Relaxed surfaces of TbZnGe (P63/mmc)

Miller indices refer to the conventional cell with roughly a = 4.2 Å, c = 15.8 Å. A slab's termination, or an adsorbate's site, needn't be the most stable one. Unless it was free, the lattice is the bulk crystal's, which may come from another functional.

A (10-14) slab (16 Ge, 16 Tb and 16 Zn atoms), relaxed in r2SCAN:
48
Lattice="4.1964 0 0 0 21.505 0 0 0 24.776" pbc="T T F"
Ge 0 8.954 7.907
Zn 2.098 3.841 7.954
Ge 2.098 14.368 8.007
Zn 0 19.869 8.049
Tb 2.098 0.405 8.443
Tb 0 5.882 8.397
Tb 2.098 11.074 8.376
Tb 0 16.434 8.401
Ge 2.098 18.677 8.604
Zn 0 13.422 8.75
Ge 0 2.73 8.751
Zn 2.098 8.251 8.962
Zn 0 0.998 10.492
Ge 2.098 6.358 10.542
Ge 0 11.889 10.665
Zn 2.098 17.421 10.759
Tb 2.098 3.365 11.036
Tb 0 19.504 10.977
Tb 0 8.736 11.065
Tb 2.098 14.103 11.078
Zn 2.098 10.836 11.342
Ge 0 16.296 11.39
Ge 2.098 0.375 11.575
Zn 0 5.876 11.724
Zn 2.098 19.938 13.052
Ge 0 3.934 13.201
Ge 2.098 9.518 13.386
Zn 0 14.978 13.434
Tb 0 0.944 13.74
Tb 0 11.711 13.698
Tb 2.098 17.078 13.711
Tb 2.098 6.31 13.799
Zn 0 8.393 14.017
Ge 2.098 13.925 14.111
Ge 0 19.456 14.234
Zn 2.098 3.311 14.284
Zn 0 17.563 15.814
Ge 2.098 1.579 16.025
Zn 2.098 12.392 16.026
Ge 0 7.137 16.172
Tb 0 3.904 16.333
Tb 2.098 9.38 16.375
Tb 0 14.74 16.4
Tb 2.098 19.932 16.379
Zn 2.098 5.945 16.727
Zn 0 0.468 16.822
Ge 0 11.446 16.769
Ge 2.098 16.86 16.869

A (11-28) slab (32 Ge, 32 Tb and 32 Zn atoms), relaxed in r2SCAN:
96
Lattice="7.2683 0 0 0 23.0847 0 0 0 25.9673" pbc="T T F"
Ge 2.419 9.945 7.857
Ge 4.849 21.488 7.857
Ge 4.797 4.181 7.979
Zn 2.334 4.34 8.028
Ge 2.471 15.724 7.979
Zn 4.935 15.882 8.028
Tb 3.674 1.183 8.067
Tb 3.663 6.969 8.069
Tb 3.595 12.726 8.067
Tb 3.606 18.512 8.069
Zn 4.813 10.074 8.23
Zn 2.456 21.616 8.23
Ge 6.05 8.196 9.224
Ge 1.218 19.738 9.224
Ge 1.204 2.535 9.331
Zn 6.052 2.589 9.308
Tb 7.153 5.424 9.321
Tb 0.076 11.157 9.314
Zn 1.217 14.132 9.308
Ge 6.064 14.077 9.331
Tb 0.115 16.967 9.321
Tb 7.193 22.7 9.314
Zn 1.229 8.487 9.451
Zn 6.039 20.029 9.451
Zn 2.374 0.874 10.699
Ge 2.399 6.705 10.714
Zn 4.895 12.417 10.699
Ge 4.869 18.247 10.714
Ge 4.836 1.115 10.893
Tb 3.598 3.903 10.855
Tb 3.609 9.68 10.851
Ge 2.433 12.657 10.893
Tb 3.67 15.446 10.855
Tb 3.66 21.223 10.851
Zn 4.831 7.036 11.089
Zn 2.437 18.578 11.089
Zn 1.21 10.85 12.026
Zn 6.058 22.392 12.026
Ge 6.042 5.148 12.142
Ge 1.227 16.691 12.142
Tb 0 2.4 12.24
Tb 0.012 8.183 12.196
Tb 0 13.943 12.24
Tb 7.257 19.725 12.196
Ge 6.062 11.136 12.392
Ge 1.206 22.678 12.392
Zn 1.195 5.517 12.495
Zn 6.073 17.06 12.495
Zn 4.829 9.276 13.472
Zn 2.439 20.819 13.472
Ge 2.428 3.658 13.575
Ge 4.84 15.2 13.575
Tb 3.634 0.851 13.728
Tb 3.634 12.393 13.728
Tb 3.646 6.611 13.771
Ge 2.407 9.645 13.825
Tb 3.623 18.153 13.771
Ge 4.861 21.188 13.825
Zn 4.844 3.944 13.941
Zn 2.424 15.486 13.941
Zn 1.197 7.758 14.878
Zn 6.071 19.3 14.878
Ge 6.067 2.136 15.074
Tb 7.243 5.113 15.116
Tb 7.232 10.891 15.113
Ge 1.201 13.679 15.074
Tb 0.025 16.656 15.116
Tb 0.036 22.433 15.113
Zn 1.261 2.377 15.268
Ge 6.033 8.089 15.253
Zn 6.008 13.919 15.268
Ge 1.235 19.631 15.253
Zn 4.863 6.307 16.516
Zn 2.405 17.849 16.516
Ge 2.43 0.717 16.636
Tb 3.519 9.369 16.646
Ge 4.838 12.259 16.636
Tb 3.75 20.912 16.646
Zn 4.851 0.662 16.659
Tb 3.71 3.636 16.654
Ge 2.416 6.598 16.743
Zn 2.417 12.204 16.659
Tb 3.559 15.179 16.654
Ge 4.852 18.141 16.743
Zn 1.178 4.72 17.738
Zn 6.09 16.263 17.738
Tb 7.229 2.068 17.9
Tb 0.029 7.825 17.899
Zn 5.968 10.454 17.94
Tb 0.039 13.61 17.9
Tb 7.24 19.367 17.899
Zn 1.3 21.996 17.94
Ge 1.163 10.612 17.988
Ge 6.105 22.155 17.988
Ge 6.053 4.848 18.111
Ge 1.215 16.391 18.111

A (10-13) slab (16 Ge, 16 Tb and 16 Zn atoms), relaxed in r2SCAN with the first 19 atoms held:
48
Lattice="4.1964 0 0 2.0982 19.2358 0 0 0 26.9291" pbc="T T F"
Zn 4.196 7.073 11.327
Zn 4.196 16.347 11.826
Tb 2.098 18.38 11.754
Ge 2.098 1.6 11.973
Ge 2.098 10.875 12.472
Tb 4.196 13.056 12.502
Ge 2.098 15.238 12.533
Ge 4.196 5.277 13.032
Zn 4.196 9.765 13.179
Tb 2.098 7.733 13.251
Zn 4.196 19.04 13.678
Tb 4.196 2.409 13.999
Zn 2.098 5.013 14.321
Tb 4.196 16.321 14.748
Zn 2.098 14.288 14.82
Ge 2.098 18.776 14.967
Ge 4.196 8.815 15.466
Tb 2.098 10.997 15.497
Ge 4.196 13.179 15.527
Zn 2.098 4.563 7.868
Tb 4.196 6.619 8.152
Zn 2.098 9.393 8.29
Ge 4.196 3.551 8.817
Zn 2.098 18.386 8.832
Tb 2.098 1.228 8.852
Zn 2.098 11.808 9.321
Ge 4.196 13.022 9.496
Ge 4.196 17.283 9.489
Tb 2.098 15.017 9.576
Ge 2.098 7.423 10.069
Tb 4.196 9.912 10.295
Zn 4.196 2.035 10.782
Tb 2.098 4.515 11.006
Ge 2.098 3.267 16.023
Zn 2.098 7.722 16.231
Tb 4.196 5.65 16.263
Zn 2.098 17.052 16.771
Zn 4.196 2.681 17.119
Tb 2.098 0.22 17.208
Zn 4.196 11.977 17.699
Tb 2.098 14.313 17.743
Ge 4.196 16.402 17.871
Tb 4.196 9.029 18.436
Ge 2.098 6.785 18.578
Ge 2.098 11.114 18.554
Ge 4.196 1.352 19.112
Tb 2.098 3.425 19.181
Zn 4.196 5.655 19.176

A (0001) slab (4 Ge, 4 Tb and 4 Zn atoms), relaxed in r2SCAN with the first 5 atoms held:
12
Lattice="4.1964 0 0 -2.0982 3.6342 0 0 0 29.5936" pbc="T T F"
Ge 0 2.423 13.467
Zn 2.098 1.211 13.98
Tb 0 0 15.614
Zn 2.098 1.211 17.248
Ge 0 2.423 17.761
Tb 0 0 7.769
Zn 0 2.423 9.289
Ge 2.098 1.211 9.794
Tb 0 0 11.671
Tb 0 0 19.673
Ge 2.098 1.211 21.298
Zn 0 2.423 21.634
